Relaxed structures: I4/mmm Ca4P2O(001) on F-43m YNiBi(100)

2 cells of Ca4P2O(001) on 2 of YNiBi(100), with [110] along [001]; the film is strained by +1.4% and +1.4% in the plane and −0.5% along its normal. The learned potential PET-MAD placed the film on the substrate, for up to three pairs of terminations. DFT then relaxed up to 6 Å on each side of the interface, with the rest of the substrate held and the rest of the film rigid, and the same atoms of each slab alone.

The interface (14 Bi, 24 Ca, 14 Ni, 6 O, 12 P and 14 Y atoms), relaxed in r2SCAN+rVV10:
84
Lattice="4.5449 4.5449 0 -4.5449 4.5449 0 0 0 57.6" pbc="T T F"
Ni -2.271 4.554 7.242
Bi 2.27 2.324 8.325
Bi 2.271 6.78 8.328
Y 0.021 4.552 8.469
Y 4.52 4.551 8.469
Ni 0.002 2.277 10.014
Ni 0.002 6.823 10.016
Bi -0.002 0.004 11.636
Y -2.274 2.275 11.599
Bi -0.001 4.547 11.636
Y -2.272 6.816 11.598
Ni -2.273 4.545 13.221
Ni 2.272 4.545 13.221
Y 0 0 14.828
Bi -2.272 2.272 14.828
Bi 2.272 2.272 14.828
Y 0 4.545 14.828
Ni 0 2.272 16.435
Ni 0 6.817 16.435
Bi 0 0 18.042
Y -2.272 2.272 18.042
Y 2.272 2.272 18.042
Bi 0 4.545 18.042
Ni -2.273 4.545 19.649
Ni 2.272 4.545 19.649
Y 0 0 21.256
Bi -2.272 2.272 21.256
Bi 2.272 2.272 21.256
Y 0 4.545 21.256
Ni 0 2.272 22.863
Ni 0 6.817 22.863
Y -2.262 2.272 24.43
Y 2.261 2.272 24.43
Bi -0.001 4.559 24.505
Bi -0.001 9.076 24.506
Ni -2.274 4.545 26.082
Ni 2.27 4.545 26.081
Bi -2.198 2.272 27.559
Bi 2.19 2.272 27.559
Y -0.004 4.614 27.852
Y -0.004 9.02 27.851
Ni -0.004 2.272 29.442
Ca -2.031 6.815 30.535
Ca 2.022 6.821 30.535
P -0.004 0.135 30.8
P -0.006 4.409 30.8
Ca -0.005 2.271 32.809
Ca -2.276 4.545 32.971
Ca 2.266 4.545 32.968
O -2.249 6.817 32.976
O 2.239 6.817 32.976
Ca -0.005 6.819 33.09
P -0.005 4.545 34.958
P 4.54 4.545 34.958
Ca 2.268 2.272 35.52
Ca 2.267 6.817 35.52
Ca -0.005 4.545 37.817
Ca 4.54 4.545 37.817
P 2.267 2.272 38.378
P 2.267 6.817 38.378
Ca -0.006 2.272 40.401
Ca -2.277 4.545 40.403
O -0.005 4.545 40.402
Ca 2.268 4.545 40.403
O 4.54 4.545 40.402
Ca -0.006 6.817 40.401
P 2.267 2.272 42.426
P 2.267 6.817 42.426
Ca -0.005 4.545 42.988
Ca 4.54 4.545 42.988
Ca 2.268 2.272 45.285
Ca 2.267 6.817 45.285
P -0.005 4.545 45.846
P 4.54 4.545 45.846
Ca -0.006 2.269 47.885
O 2.267 2.271 47.928
Ca -2.278 4.543 47.884
Ca 2.267 4.543 47.884
Ca -0.006 6.814 47.885
O 2.267 6.816 47.928
P -0.01 4.541 49.926
P 4.535 4.541 49.926
Ca -2.276 2.28 50.37
Ca 2.269 2.28 50.37

The strained slab of I4/mmm Ca4P2O(001) alone (24 Ca, 6 O and 12 P atoms), relaxed in r2SCAN+rVV10:
42
Lattice="4.5449 4.5449 0 -4.5449 4.5449 0 0 0 33.6" pbc="T T F"
Ca 2.27 2.275 6.851
Ca 2.268 6.815 6.851
P -0.006 4.545 7.29
P 4.537 4.544 7.29
Ca -0.005 2.279 9.319
O 2.267 2.272 9.27
Ca -2.284 4.545 9.319
Ca 2.274 4.544 9.321
Ca -0.005 6.81 9.32
O 2.267 6.817 9.27
P -0.005 4.545 11.359
P 4.54 4.545 11.359
Ca 2.268 2.272 11.92
Ca 2.268 6.817 11.92
Ca -0.005 4.545 14.217
Ca 4.54 4.545 14.217
P 2.268 2.272 14.779
P 2.268 6.817 14.779
Ca -0.005 2.272 16.802
Ca -2.277 4.545 16.803
O -0.005 4.545 16.802
Ca 2.268 4.545 16.803
O 4.54 4.545 16.802
Ca -0.005 6.817 16.802
P 2.268 2.272 18.827
P 2.267 6.817 18.827
Ca -0.005 4.545 19.388
Ca 4.54 4.545 19.388
Ca 2.268 2.272 21.685
Ca 2.268 6.817 21.685
P -0.005 4.545 22.247
P 4.54 4.545 22.247
Ca -0.005 2.269 24.286
O 2.267 2.271 24.329
Ca -2.277 4.543 24.285
Ca 2.268 4.543 24.285
Ca -0.005 6.814 24.286
O 2.267 6.816 24.329
P -0.01 4.541 26.327
P 4.535 4.541 26.327
Ca -2.276 2.28 26.771
Ca 2.269 2.28 26.771
